Relaxed structures from a DFT study of an adatom of O on free-standing monolayer WSi2N4

They can include metastable forms and reference structures, such as a clean host or a free molecule. Learned potentials proposed many of the starting structures, and made any amorphous part.

A slab (N144OSi72W36, net moment 2 μB), relaxed in r2SCAN+rVV10:
253
Lattice="17.354 0 0 -8.677 15.029 0 0 0 23" pbc="T T F"
N 1.445 0.834 6.887
N 4.338 0.835 6.889
N 7.231 0.835 6.889
N 10.124 0.835 6.89
N 13.016 0.834 6.888
N 15.908 0.842 6.867
N 0 3.342 6.885
N 2.892 3.339 6.889
N 5.785 3.34 6.888
N 8.677 3.34 6.889
N 11.569 3.339 6.89
N 14.461 3.342 6.886
N -1.446 5.846 6.886
N 1.446 5.845 6.887
N 4.339 5.844 6.889
N 7.231 5.844 6.889
N 10.123 5.844 6.889
N 13.015 5.845 6.888
N -2.893 8.349 6.886
N 0 8.349 6.886
N 2.892 8.349 6.888
N 5.785 8.35 6.889
N 8.676 8.35 6.89
N 11.569 8.349 6.888
N -4.338 10.853 6.886
N -1.446 10.854 6.886
N 1.445 10.853 6.886
N 4.337 10.853 6.886
N 7.231 10.855 6.888
N 10.125 10.853 6.886
N -5.783 13.358 6.885
N -2.892 13.359 6.888
N 0 13.359 6.888
N 2.89 13.358 6.886
N 5.779 13.356 6.867
N 8.683 13.356 6.867
Si 7.231 14.194 7.344
Si -0.002 1.67 7.378
Si 2.89 1.668 7.382
Si 5.784 1.669 7.381
Si 8.678 1.67 7.381
Si 11.571 1.668 7.383
Si 14.464 1.67 7.379
Si -1.446 4.175 7.379
Si 1.445 4.174 7.38
Si 4.338 4.174 7.381
Si 7.231 4.175 7.381
Si 10.124 4.174 7.381
Si 13.016 4.174 7.381
Si -2.893 6.68 7.379
Si 0 6.68 7.379
Si 2.892 6.679 7.38
Si 5.785 6.68 7.381
Si 8.677 6.68 7.381
Si 11.569 6.679 7.381
Si -4.339 9.184 7.379
Si -1.447 9.184 7.379
Si 1.446 9.184 7.379
Si 4.338 9.185 7.38
Si 7.231 9.187 7.383
Si 10.123 9.185 7.381
Si -5.784 11.689 7.379
Si -2.892 11.689 7.379
Si 0 11.689 7.379
Si 2.891 11.689 7.379
Si 5.783 11.691 7.379
Si 8.678 11.691 7.379
Si -7.231 14.192 7.379
Si -4.339 14.193 7.38
Si -1.446 14.194 7.38
Si 1.447 14.193 7.381
Si 4.339 14.192 7.379
N -0.003 1.676 9.112
N 2.887 1.667 9.117
N 5.783 1.67 9.116
N 8.678 1.67 9.116
N 11.574 1.667 9.118
N 14.465 1.676 9.113
N -1.447 4.179 9.113
N 1.445 4.175 9.114
N 4.338 4.173 9.115
N 7.231 4.175 9.116
N 10.123 4.173 9.116
N 13.016 4.175 9.115
N -2.893 6.681 9.114
N 0 6.681 9.114
N 2.892 6.679 9.115
N 5.785 6.68 9.116
N 8.676 6.68 9.116
N 11.569 6.679 9.115
N -4.338 9.183 9.114
N -1.447 9.184 9.114
N 1.445 9.184 9.114
N 4.338 9.184 9.115
N 7.231 9.189 9.117
N 10.123 9.185 9.116
N -5.782 11.687 9.113
N -2.891 11.689 9.114
N -0.002 11.688 9.114
N 2.888 11.687 9.113
N 5.777 11.689 9.113
N 8.684 11.689 9.113
N -7.227 14.188 9.113
N -4.339 14.193 9.115
N -1.446 14.194 9.115
N 1.446 14.194 9.115
N 4.334 14.187 9.114
N 7.23 14.194 9.066
W 5.783 0 10.363
W 8.678 0 10.363
W -1.446 2.508 10.363
W 1.441 2.505 10.364
W 4.336 2.503 10.364
W 7.231 2.505 10.364
W 10.126 2.503 10.365
W 13.021 2.504 10.366
W -2.892 5.01 10.363
W 0 5.01 10.362
W 2.891 5.009 10.363
W 5.784 5.009 10.364
W 8.677 5.01 10.364
W 11.57 5.009 10.363
W -4.339 7.514 10.363
W -1.447 7.515 10.363
W 1.446 7.514 10.363
W 4.339 7.515 10.363
W 7.23 7.518 10.364
W 10.122 7.515 10.363
W -5.784 10.019 10.363
W -2.893 10.019 10.363
W 0 10.019 10.363
W 2.891 10.019 10.362
W 5.782 10.023 10.365
W 8.679 10.024 10.366
W -7.228 12.522 10.364
W -4.338 12.523 10.363
W -1.447 12.525 10.363
W 1.445 12.523 10.363
W 4.335 12.522 10.364
W 7.231 12.543 10.356
W -5.788 15.024 10.365
W 2.895 15.025 10.366
W 5.801 15.02 10.356
W 8.66 15.019 10.355
N 7.231 14.195 11.486
N -0.01 1.667 11.61
N 2.886 1.667 11.611
N 5.784 1.67 11.611
N 8.678 1.669 11.611
N 11.574 1.667 11.612
N 14.473 1.666 11.612
N -1.446 4.179 11.609
N 1.446 4.176 11.609
N 4.338 4.174 11.61
N 7.231 4.175 11.611
N 10.124 4.174 11.611
N 13.016 4.176 11.609
N -2.892 6.68 11.611
N 0 6.68 11.61
N 2.892 6.679 11.61
N 5.785 6.68 11.611
N 8.677 6.68 11.611
N 11.569 6.679 11.61
N -4.338 9.184 11.611
N -1.447 9.184 11.611
N 1.445 9.184 11.61
N 4.337 9.183 11.609
N 7.23 9.19 11.611
N 10.124 9.184 11.609
N -5.782 11.687 11.609
N -2.892 11.689 11.61
N -0.001 11.688 11.61
N 2.888 11.687 11.609
N 5.78 11.7 11.611
N 8.679 11.701 11.613
N -7.239 14.186 11.611
N -4.338 14.193 11.609
N -1.447 14.194 11.61
N 1.445 14.193 11.609
N 4.346 14.184 11.612
Si 5.781 1.668 13.349
Si 8.68 1.668 13.349
Si 1.439 4.166 13.348
Si 4.335 4.172 13.349
Si 7.231 4.175 13.349
Si 10.127 4.172 13.349
Si 13.023 4.165 13.349
Si -2.892 6.676 13.349
Si -0.001 6.676 13.349
Si 2.891 6.679 13.348
Si 5.784 6.683 13.349
Si 8.677 6.684 13.349
Si 11.57 6.68 13.349
Si -4.342 9.186 13.349
Si -1.447 9.184 13.349
Si 1.448 9.186 13.349
Si 4.342 9.194 13.348
Si 10.118 9.196 13.348
Si -2.896 11.69 13.349
Si 0.002 11.69 13.349
Si -4.351 14.192 13.348
Si -1.447 14.193 13.349
Si 1.457 14.192 13.348
Si -0.027 1.633 13.358
Si 14.491 1.632 13.362
Si 2.88 1.662 13.351
Si 11.582 1.662 13.352
Si -1.446 4.163 13.351
Si 7.231 9.199 13.352
Si -5.796 11.695 13.351
Si 2.901 11.694 13.351
Si 5.801 11.729 13.359
Si 8.658 11.734 13.363
Si -7.279 14.188 13.36
Si 4.382 14.187 13.361
N 1.44 0.832 13.835
N 4.335 0.835 13.834
N 7.23 0.835 13.835
N 10.126 0.834 13.834
N 13.022 0.831 13.836
N 0 3.33 13.823
N 2.89 3.337 13.834
N 5.784 3.339 13.835
N 8.677 3.339 13.836
N 11.571 3.337 13.834
N 14.462 3.33 13.825
N -1.446 5.841 13.835
N 1.446 5.841 13.834
N 4.339 5.844 13.835
N 7.231 5.845 13.836
N 10.123 5.844 13.835
N 13.015 5.842 13.834
N -2.894 8.349 13.836
N 0 8.349 13.835
N 2.894 8.35 13.834
N 5.786 8.352 13.834
N 8.675 8.352 13.834
N 11.566 8.351 13.834
N -4.342 10.856 13.835
N -1.447 10.855 13.836
N 1.448 10.855 13.835
N 4.345 10.858 13.824
N 7.23 10.861 13.836
N 10.114 10.86 13.825
N -5.794 13.364 13.824
N -2.896 13.361 13.834
N 0.001 13.36 13.834
N 2.899 13.363 13.825
N 15.911 0.833 13.895
N 5.783 13.356 13.892
N 8.675 13.362 13.9
Si 7.221 14.194 14.583
O 7.165 14.194 16.133

A slab (N144OSi72W36), relaxed in r2SCAN+rVV10:
253
Lattice="17.354 0 0 -8.677 15.029 0 0 0 23" pbc="T T F"
N 8.676 3.34 7.448
N 11.569 3.34 7.449
N 7.23 5.845 7.45
N 10.122 5.845 7.447
N 13.015 5.845 7.449
N 8.676 8.351 7.45
N 11.569 8.351 7.449
N 1.443 0.837 7.471
N 4.335 0.837 7.459
N 7.229 0.835 7.451
N 10.123 0.835 7.45
N 13.019 0.836 7.457
N 15.911 0.837 7.47
N 0 3.337 7.47
N 2.89 3.339 7.462
N 5.783 3.34 7.452
N 14.463 3.339 7.458
N -1.446 5.842 7.457
N 1.446 5.841 7.461
N 4.337 5.844 7.454
N -2.892 8.35 7.45
N 0.001 8.348 7.454
N 2.892 8.348 7.454
N 5.784 8.35 7.452
N -4.339 10.856 7.451
N -1.446 10.854 7.452
N 1.447 10.854 7.454
N 4.34 10.855 7.454
N 7.231 10.856 7.454
N 10.122 10.856 7.452
N -5.788 13.362 7.459
N -2.894 13.36 7.453
N 0 13.359 7.452
N 2.894 13.36 7.454
N 5.788 13.362 7.461
N 8.677 13.362 7.462
Si 5.784 1.67 7.945
Si 8.677 1.67 7.942
Si 11.57 1.67 7.944
Si 4.337 4.175 7.948
Si 7.23 4.175 7.942
Si 10.123 4.175 7.94
Si 13.015 4.175 7.943
Si -2.892 6.679 7.944
Si 2.892 6.678 7.949
Si 5.784 6.68 7.945
Si 8.676 6.68 7.941
Si 11.569 6.68 7.94
Si -4.338 9.185 7.942
Si -1.446 9.184 7.945
Si 1.446 9.184 7.947
Si 4.338 9.185 7.946
Si 7.23 9.185 7.944
Si 10.123 9.185 7.942
Si -5.786 11.69 7.945
Si -2.892 11.69 7.945
Si 0.001 11.689 7.946
Si 2.893 11.69 7.947
Si 5.786 11.691 7.949
Si 8.677 11.691 7.948
Si -4.34 14.195 7.947
Si -1.446 14.194 7.945
Si 1.447 14.194 7.945
Si -0.001 1.671 7.971
Si 2.89 1.671 7.959
Si 14.463 1.671 7.957
Si -1.446 4.173 7.957
Si 1.445 4.172 7.96
Si 0 6.678 7.95
Si -7.233 14.196 7.959
Si 4.34 14.196 7.95
Si 7.232 14.197 7.96
N -0.001 1.671 9.71
N 2.887 1.671 9.693
N 5.785 1.671 9.68
N 8.677 1.67 9.676
N 11.568 1.67 9.677
N 14.466 1.671 9.69
N -1.445 4.17 9.69
N 1.443 4.168 9.695
N 4.338 4.174 9.682
N 7.23 4.176 9.677
N 10.121 4.176 9.674
N 13.014 4.176 9.676
N -2.893 6.681 9.677
N 0 6.678 9.684
N 2.892 6.678 9.683
N 5.784 6.68 9.679
N 8.675 6.681 9.675
N 11.568 6.681 9.674
N -4.338 9.185 9.676
N -1.446 9.184 9.679
N 1.446 9.184 9.681
N 4.338 9.185 9.68
N 7.23 9.185 9.679
N 10.122 9.185 9.677
N -5.785 11.689 9.68
N -2.892 11.689 9.679
N 0.001 11.689 9.68
N 2.893 11.69 9.681
N 5.786 11.691 9.683
N 8.678 11.691 9.682
N -7.234 14.199 9.693
N -4.337 14.194 9.681
N -1.446 14.194 9.679
N 1.447 14.194 9.679
N 4.34 14.195 9.684
N 7.235 14.2 9.695
W 5.788 0 10.931
W 8.678 0 10.929
W 11.569 0.001 10.931
W 14.46 0.001 10.938
W 4.342 2.506 10.932
W 7.233 2.506 10.927
W 10.122 2.506 10.926
W 13.012 2.508 10.928
W -0.002 5.011 10.938
W 2.892 5.009 10.936
W 5.785 5.011 10.93
W 8.676 5.011 10.926
W 11.567 5.011 10.925
W 14.458 5.012 10.928
W -4.34 7.515 10.926
W -1.447 7.515 10.931
W 1.446 7.514 10.933
W 4.338 7.515 10.931
W 7.23 7.515 10.928
W 10.122 7.515 10.926
W -5.785 10.017 10.927
W -2.892 10.019 10.929
W 0 10.019 10.931
W 2.892 10.02 10.931
W 5.785 10.02 10.931
W 8.677 10.019 10.93
W -7.23 12.521 10.932
W -4.337 12.522 10.931
W -1.445 12.524 10.93
W 1.447 12.524 10.931
W 4.339 12.525 10.933
W 7.232 12.525 10.936
W -5.779 15.026 10.932
W -0.002 0.01 10.962
W -1.444 2.504 10.959
W 1.437 2.502 10.962
N 2.902 1.662 12.182
N 5.793 1.671 12.181
N 8.679 1.672 12.177
N 11.565 1.673 12.177
N 14.444 1.674 12.181
N -1.459 4.188 12.181
N 1.449 4.181 12.191
N 4.342 4.176 12.184
N 7.233 4.176 12.178
N 10.121 4.177 12.176
N 13.009 4.179 12.177
N -2.897 6.683 12.177
N -0.001 6.683 12.185
N 2.894 6.681 12.183
N 5.785 6.68 12.18
N 8.676 6.68 12.177
N 11.567 6.681 12.176
N -4.339 9.183 12.177
N -1.447 9.185 12.181
N 1.446 9.185 12.182
N 4.339 9.184 12.181
N 7.231 9.184 12.18
N 10.123 9.183 12.178
N -5.781 11.682 12.181
N -2.891 11.688 12.181
N 0.001 11.689 12.181
N 2.892 11.689 12.182
N 5.785 11.687 12.183
N 8.678 11.686 12.184
N -7.219 14.19 12.182
N -4.334 14.192 12.184
N -1.444 14.194 12.181
N 1.446 14.195 12.181
N 4.336 14.194 12.185
N 7.227 14.189 12.191
N -0.005 1.673 12.263
Si 2.983 1.702 13.887
Si 5.815 1.672 13.914
Si 8.685 1.671 13.911
Si 11.561 1.672 13.912
Si 14.434 1.674 13.91
Si -1.463 4.197 13.91
Si 1.435 4.185 13.923
Si 4.346 4.185 13.918
Si 7.235 4.178 13.912
Si 10.122 4.177 13.91
Si 13.008 4.179 13.911
Si -2.898 6.686 13.912
Si -0.002 6.684 13.92
Si 2.892 6.684 13.917
Si 5.786 6.682 13.914
Si 8.677 6.68 13.911
Si 11.567 6.68 13.91
Si -4.336 9.177 13.911
Si -1.445 9.184 13.915
Si 1.447 9.185 13.916
Si 4.338 9.185 13.915
Si 7.229 9.182 13.914
Si 10.122 9.179 13.912
Si -5.771 11.662 13.914
Si -2.885 11.684 13.915
Si 0.003 11.688 13.915
Si 2.892 11.689 13.916
Si 5.781 11.688 13.917
Si 8.672 11.678 13.918
Si -7.214 14.099 13.887
Si -4.324 14.186 13.916
Si -1.438 14.191 13.915
Si 1.448 14.193 13.915
Si 4.334 14.194 13.92
Si 7.217 14.199 13.923
Si -0.033 1.689 14.108
N 1.549 0.776 14.327
N 4.378 0.832 14.413
N 7.247 0.832 14.409
N 10.122 0.834 14.407
N 12.995 0.835 14.408
N 15.838 0.823 14.409
N 2.897 3.344 14.412
N 5.791 3.342 14.407
N 8.678 3.341 14.404
N 11.564 3.342 14.404
N 14.45 3.347 14.402
N -0.024 3.407 14.409
N 4.341 5.85 14.41
N 7.232 5.846 14.406
N 10.121 5.846 14.404
N 13.011 5.849 14.404
N -1.457 5.863 14.408
N 1.449 5.855 14.413
N 5.784 8.35 14.408
N 8.676 8.348 14.406
N 11.569 8.348 14.404
N -2.892 8.352 14.407
N 0.001 8.353 14.411
N 2.893 8.352 14.409
N -4.328 10.842 14.409
N 10.125 10.848 14.408
N -1.442 10.853 14.409
N 1.447 10.854 14.409
N 4.337 10.852 14.409
N 7.228 10.85 14.411
N -5.762 13.327 14.412
N -2.882 13.354 14.41
N 0.004 13.356 14.409
N 2.89 13.357 14.41
N 5.777 13.352 14.413
N 8.676 13.353 14.412
O 0.821 1.196 15.553

A slab (N144OSi72W36, charge +1, net moment 1 μB), relaxed in HSE06:
253
Lattice="17.3367 0 0 -8.6683 15.014 0 0 0 23" pbc="T T F"
N 15.892 0.841 6.947
N 5.773 13.342 6.947
N 8.674 13.342 6.947
N 1.443 0.833 6.97
N 4.333 0.834 6.971
N 7.223 0.835 6.969
N 10.114 0.834 6.971
N 13.004 0.833 6.97
N 0 3.338 6.968
N 2.889 3.335 6.97
N 5.779 3.336 6.968
N 8.668 3.336 6.968
N 11.558 3.335 6.97
N 14.447 3.338 6.968
N -1.445 5.84 6.964
N 1.445 5.838 6.967
N 4.335 5.838 6.968
N 7.223 5.838 6.967
N 10.112 5.838 6.968
N 13.002 5.838 6.967
N -2.89 8.341 6.963
N 0 8.341 6.963
N 2.89 8.341 6.967
N 5.779 8.341 6.969
N 8.667 8.341 6.969
N 11.557 8.341 6.967
N -4.333 10.843 6.965
N -1.445 10.844 6.964
N 1.444 10.843 6.965
N 4.333 10.842 6.968
N 7.223 10.845 6.969
N 10.114 10.842 6.968
N -5.778 13.346 6.969
N -2.89 13.347 6.968
N 0 13.347 6.968
N 2.888 13.346 6.969
Si -1.445 9.175 7.45
Si 7.224 14.18 7.411
Si -0.002 1.669 7.451
Si 2.888 1.667 7.456
Si 5.779 1.669 7.455
Si 8.668 1.669 7.455
Si 11.559 1.667 7.456
Si 14.449 1.669 7.451
Si -1.445 4.173 7.45
Si 1.445 4.171 7.453
Si 4.335 4.17 7.454
Si 7.223 4.17 7.454
Si 10.112 4.17 7.454
Si 13.002 4.171 7.453
Si -2.89 6.674 7.45
Si 0 6.674 7.45
Si 2.89 6.672 7.452
Si 5.779 6.672 7.454
Si 8.668 6.672 7.454
Si 11.557 6.672 7.452
Si -4.334 9.175 7.45
Si 1.444 9.175 7.45
Si 4.334 9.175 7.453
Si 7.223 9.176 7.454
Si 10.113 9.175 7.453
Si -5.777 11.677 7.451
Si -2.889 11.677 7.451
Si -0.001 11.677 7.451
Si 2.888 11.677 7.451
Si 5.777 11.679 7.45
Si 8.67 11.679 7.45
Si -7.224 14.178 7.452
Si -4.334 14.18 7.455
Si -1.445 14.181 7.454
Si 1.444 14.18 7.455
Si 4.335 14.178 7.452
N 7.223 14.18 9.139
N -0.003 1.674 9.192
N 2.885 1.665 9.195
N 5.778 1.668 9.192
N 8.669 1.668 9.192
N 11.562 1.665 9.195
N 14.45 1.674 9.192
N -1.445 4.178 9.189
N 1.444 4.172 9.192
N 4.334 4.169 9.191
N 7.223 4.17 9.191
N 10.113 4.169 9.191
N 13.003 4.172 9.192
N -2.889 6.676 9.187
N 0 6.676 9.187
N 2.889 6.673 9.189
N 5.779 6.673 9.191
N 8.668 6.673 9.191
N 11.558 6.673 9.189
N -4.332 9.174 9.188
N -1.445 9.175 9.187
N 1.442 9.174 9.188
N 4.333 9.175 9.192
N 7.223 9.18 9.194
N 10.114 9.175 9.192
N -5.774 11.675 9.189
N -2.887 11.676 9.188
N -0.002 11.676 9.188
N 2.884 11.675 9.189
N 5.772 11.678 9.191
N 8.675 11.678 9.191
N -7.221 14.174 9.193
N -4.334 14.179 9.194
N -1.445 14.18 9.191
N 1.445 14.179 9.194
N 4.331 14.174 9.193
W 5.78 -0.001 10.43
W 8.667 -0.001 10.43
W -1.445 2.514 10.426
W 1.439 2.506 10.43
W 4.33 2.5 10.431
W 7.223 2.501 10.431
W 10.117 2.5 10.431
W 13.008 2.506 10.43
W -2.89 5.01 10.427
W 0 5.01 10.427
W 2.89 5.006 10.429
W 5.778 5.005 10.43
W 8.669 5.005 10.43
W 11.557 5.006 10.429
W -4.333 7.508 10.428
W -1.445 7.509 10.428
W 1.443 7.508 10.428
W 4.333 7.506 10.428
W 7.223 7.511 10.43
W 10.114 7.506 10.428
W -5.775 10.007 10.427
W -2.888 10.008 10.428
W -0.002 10.008 10.428
W 2.885 10.007 10.427
W 5.773 10.013 10.429
W 8.674 10.013 10.429
W -7.215 12.506 10.427
W -4.33 12.509 10.428
W -1.445 12.51 10.429
W 1.441 12.509 10.428
W 4.326 12.506 10.427
W 7.223 12.535 10.419
W -5.78 15.006 10.432
W 2.891 15.006 10.432
W 5.799 15.002 10.421
W 8.648 15.002 10.421
N 7.224 14.18 11.542
N -0.013 1.666 11.661
N 2.882 1.665 11.667
N 5.778 1.667 11.669
N 8.669 1.667 11.669
N 11.565 1.665 11.667
N 14.46 1.666 11.661
N -1.445 4.178 11.663
N 1.444 4.174 11.663
N 4.333 4.17 11.669
N 7.223 4.17 11.67
N 10.114 4.17 11.669
N 13.003 4.174 11.663
N -2.889 6.676 11.667
N 0 6.676 11.667
N 2.889 6.673 11.667
N 5.778 6.674 11.668
N 8.669 6.674 11.668
N 11.558 6.673 11.667
N -4.332 9.174 11.667
N -1.445 9.175 11.668
N 1.443 9.174 11.667
N 4.332 9.174 11.663
N 7.224 9.182 11.665
N 10.115 9.174 11.663
N -5.773 11.674 11.663
N -2.888 11.676 11.668
N -0.002 11.676 11.668
N 2.884 11.674 11.663
N 5.776 11.689 11.661
N 8.671 11.689 11.661
N -7.236 14.169 11.666
N -4.333 14.177 11.665
N -1.445 14.179 11.669
N 1.444 14.177 11.665
N 4.346 14.169 11.666
Si -0.007 1.654 13.401
Si 2.883 1.664 13.408
Si 5.777 1.667 13.408
Si 8.67 1.667 13.408
Si 11.564 1.664 13.408
Si 14.454 1.654 13.401
Si -1.445 4.168 13.404
Si 1.443 4.169 13.403
Si 4.333 4.169 13.407
Si 7.223 4.17 13.408
Si 10.114 4.169 13.407
Si 13.004 4.169 13.403
Si -2.89 6.673 13.406
Si 0 6.673 13.406
Si 2.89 6.674 13.406
Si 5.779 6.674 13.406
Si 8.668 6.674 13.406
Si 11.557 6.674 13.406
Si -4.336 9.177 13.406
Si -1.445 9.176 13.406
Si 1.446 9.177 13.406
Si 4.337 9.18 13.402
Si 7.223 9.18 13.405
Si 10.11 9.18 13.402
Si -5.784 11.68 13.404
Si -2.891 11.678 13.407
Si 0.001 11.678 13.407
Si 2.895 11.68 13.404
Si 5.793 11.698 13.401
Si 8.654 11.698 13.401
Si -7.254 14.177 13.409
Si -4.341 14.179 13.405
Si -1.445 14.18 13.407
Si 1.452 14.179 13.405
Si 4.364 14.177 13.409
N 1.437 0.83 13.889
N 4.33 0.833 13.889
N 7.223 0.834 13.891
N 10.117 0.833 13.889
N 13.01 0.83 13.889
N 15.892 0.854 13.934
N 0 3.332 13.876
N 2.887 3.334 13.888
N 5.778 3.336 13.892
N 8.669 3.336 13.892
N 11.56 3.334 13.888
N 14.447 3.332 13.876
N -1.445 5.837 13.889
N 1.445 5.838 13.888
N 4.334 5.839 13.89
N 7.223 5.839 13.891
N 10.113 5.839 13.89
N 13.002 5.838 13.888
N -2.89 8.342 13.89
N 0.001 8.342 13.89
N 2.892 8.343 13.888
N 5.78 8.343 13.887
N 8.667 8.343 13.887
N 11.555 8.343 13.888
N -4.338 10.845 13.889
N -1.445 10.845 13.891
N 1.448 10.845 13.889
N 4.343 10.848 13.875
N 7.223 10.848 13.888
N 10.104 10.849 13.875
N -5.789 13.349 13.878
N -2.893 13.347 13.889
N 0.003 13.347 13.889
N 2.9 13.349 13.878
N 5.778 13.335 13.955
N 8.669 13.335 13.955
Si 7.224 14.196 14.436
O 7.223 14.47 16.053

A slab (N144OSi72W36), relaxed in HSE06:
253
Lattice="17.3367 0 0 -8.6683 15.014 0 0 0 23" pbc="T T F"
N 1.443 0.833 6.878
N 4.332 0.834 6.877
N 7.224 0.835 6.874
N 10.115 0.834 6.877
N 13.004 0.833 6.878
N 15.892 0.842 6.854
N 0 3.337 6.876
N 2.889 3.335 6.877
N 5.779 3.336 6.873
N 8.668 3.336 6.873
N 11.558 3.335 6.877
N 14.447 3.337 6.876
N -1.445 5.839 6.871
N 1.445 5.838 6.874
N 4.335 5.838 6.874
N 7.223 5.839 6.873
N 10.112 5.838 6.873
N 13.002 5.838 6.874
N -2.889 8.341 6.87
N 0 8.341 6.87
N 2.89 8.341 6.874
N 5.78 8.342 6.877
N 8.667 8.342 6.877
N 11.557 8.341 6.873
N -4.334 10.843 6.871
N -1.445 10.843 6.87
N 1.444 10.843 6.871
N 4.333 10.843 6.876
N 7.223 10.846 6.878
N 10.114 10.843 6.876
N -5.778 13.345 6.876
N -2.89 13.346 6.874
N 0 13.346 6.874
N 2.888 13.345 6.876
N 5.772 13.342 6.854
N 8.675 13.342 6.854
Si 7.224 14.18 7.325
Si -0.002 1.669 7.368
Si 2.887 1.667 7.372
Si 5.778 1.669 7.368
Si 8.669 1.669 7.368
Si 11.56 1.667 7.372
Si 14.449 1.669 7.368
Si -1.445 4.172 7.367
Si 1.445 4.171 7.369
Si 4.334 4.17 7.368
Si 7.223 4.171 7.366
Si 10.113 4.17 7.367
Si 13.002 4.171 7.369
Si -2.889 6.673 7.365
Si 0 6.673 7.365
Si 2.89 6.673 7.367
Si 5.779 6.673 7.367
Si 8.668 6.673 7.367
Si 11.557 6.673 7.366
Si -4.334 9.175 7.365
Si -1.445 9.175 7.364
Si 1.444 9.175 7.365
Si 4.334 9.175 7.369
Si 7.223 9.178 7.371
Si 10.113 9.175 7.369
Si -5.777 11.677 7.367
Si -2.889 11.677 7.365
Si -0.001 11.677 7.365
Si 2.888 11.677 7.367
Si 5.777 11.679 7.368
Si 8.67 11.679 7.368
Si -7.224 14.178 7.368
Si -4.334 14.18 7.369
Si -1.445 14.18 7.367
Si 1.444 14.18 7.369
Si 4.335 14.178 7.368
N 7.223 14.18 9.047
N -0.004 1.676 9.105
N 2.883 1.665 9.106
N 5.778 1.668 9.1
N 8.669 1.668 9.1
N 11.564 1.665 9.106
N 14.451 1.676 9.105
N -1.445 4.178 9.101
N 1.443 4.172 9.103
N 4.333 4.17 9.1
N 7.224 4.17 9.1
N 10.114 4.17 9.1
N 13.004 4.172 9.103
N -2.889 6.676 9.098
N -0.001 6.676 9.098
N 2.889 6.673 9.099
N 5.779 6.674 9.1
N 8.668 6.674 9.1
N 11.558 6.673 9.099
N -4.331 9.174 9.098
N -1.445 9.175 9.097
N 1.442 9.174 9.098
N 4.332 9.176 9.103
N 7.223 9.182 9.106
N 10.115 9.175 9.103
N -5.772 11.674 9.101
N -2.887 11.676 9.098
N -0.003 11.676 9.098
N 2.883 11.674 9.101
N 5.771 11.677 9.105
N 8.676 11.677 9.105
N -7.219 14.173 9.105
N -4.333 14.178 9.103
N -1.445 14.179 9.099
N 1.444 14.178 9.103
N 4.33 14.173 9.105
W 5.781 -0.001 10.34
W 8.667 -0.001 10.34
W -1.445 2.514 10.343
W 1.437 2.507 10.344
W 4.329 2.5 10.341
W 7.224 2.502 10.34
W 10.118 2.499 10.341
W 13.01 2.507 10.344
W -2.889 5.01 10.34
W 0 5.01 10.34
W 2.89 5.006 10.34
W 5.778 5.005 10.34
W 8.669 5.005 10.34
W 11.557 5.006 10.34
W -4.332 7.508 10.34
W -1.445 7.509 10.34
W 1.443 7.508 10.34
W 4.333 7.506 10.34
W 7.223 7.512 10.341
W 10.114 7.506 10.34
W -5.774 10.007 10.34
W -2.887 10.008 10.34
W -0.002 10.008 10.34
W 2.884 10.007 10.34
W 5.771 10.014 10.343
W 8.676 10.014 10.343
W -7.214 12.506 10.343
W -4.329 12.509 10.34
W -1.445 12.51 10.34
W 1.44 12.509 10.34
W 4.324 12.506 10.343
W 7.223 12.533 10.336
W -5.779 15.005 10.344
W 2.89 15.005 10.344
W 5.797 15.004 10.336
W 8.65 15.003 10.336
N 7.223 14.18 11.434
N -0.011 1.669 11.576
N 2.883 1.665 11.578
N 5.778 1.668 11.579
N 8.669 1.668 11.579
N 11.564 1.665 11.578
N 14.458 1.669 11.576
N -1.445 4.18 11.576
N 1.445 4.175 11.575
N 4.333 4.17 11.579
N 7.224 4.17 11.58
N 10.114 4.17 11.579
N 13.002 4.175 11.575
N -2.889 6.676 11.58
N -0.001 6.676 11.58
N 2.889 6.673 11.579
N 5.779 6.674 11.579
N 8.668 6.674 11.579
N 11.558 6.673 11.579
N -4.331 9.174 11.58
N -1.445 9.175 11.581
N 1.442 9.174 11.58
N 4.331 9.173 11.575
N 7.224 9.182 11.578
N 10.116 9.173 11.575
N -5.771 11.673 11.576
N -2.887 11.676 11.58
N -0.003 11.676 11.58
N 2.881 11.673 11.576
N 5.772 11.687 11.576
N 8.674 11.687 11.576
N -7.228 14.17 11.576
N -4.331 14.178 11.575
N -1.445 14.18 11.579
N 1.441 14.178 11.575
N 4.339 14.17 11.576
Si -0.034 1.627 13.336
Si 14.481 1.627 13.336
Si 2.875 1.66 13.32
Si 5.775 1.667 13.317
Si 8.672 1.667 13.317
Si 11.572 1.66 13.32
Si -1.445 4.158 13.321
Si 1.437 4.161 13.316
Si 4.331 4.168 13.317
Si 7.223 4.171 13.317
Si 10.116 4.168 13.317
Si 13.009 4.161 13.316
Si -2.889 6.67 13.318
Si -0.001 6.67 13.318
Si 2.889 6.673 13.317
Si 5.779 6.677 13.317
Si 8.668 6.677 13.317
Si 11.558 6.673 13.317
Si -4.337 9.177 13.318
Si -1.445 9.175 13.318
Si 1.447 9.177 13.318
Si 4.339 9.186 13.316
Si 7.223 9.192 13.32
Si 10.108 9.186 13.316
Si -5.789 11.684 13.32
Si -2.893 11.679 13.318
Si 0.003 11.679 13.318
Si 2.9 11.684 13.321
Si 5.798 11.728 13.336
Si 8.649 11.728 13.336
Si -7.277 14.172 13.336
Si -4.346 14.179 13.316
Si -1.445 14.18 13.317
Si 1.457 14.179 13.316
Si 4.387 14.172 13.336
N 1.438 0.831 13.799
N 4.33 0.834 13.8
N 7.224 0.835 13.803
N 10.117 0.834 13.8
N 13.009 0.831 13.799
N 0 3.327 13.788
N 2.887 3.333 13.8
N 5.778 3.336 13.804
N 8.669 3.336 13.804
N 11.56 3.333 13.8
N 14.447 3.326 13.787
N -1.445 5.835 13.803
N 1.445 5.835 13.801
N 4.335 5.838 13.803
N 7.223 5.839 13.804
N 10.112 5.838 13.803
N 13.002 5.835 13.801
N -2.89 8.341 13.805
N 0.001 8.341 13.805
N 2.893 8.343 13.801
N 5.781 8.344 13.8
N 8.666 8.344 13.799
N 11.554 8.343 13.801
N -4.338 10.845 13.803
N -1.445 10.845 13.805
N 1.448 10.845 13.803
N 4.343 10.848 13.788
N 10.104 10.848 13.787
N 7.223 10.851 13.799
N -2.892 13.348 13.801
N 0.003 13.348 13.801
N -5.788 13.351 13.787
N 2.898 13.351 13.788
N 15.892 0.831 13.863
N 5.782 13.347 13.863
N 8.665 13.348 13.863
Si 7.223 14.18 14.627
O 7.224 14.181 16.146
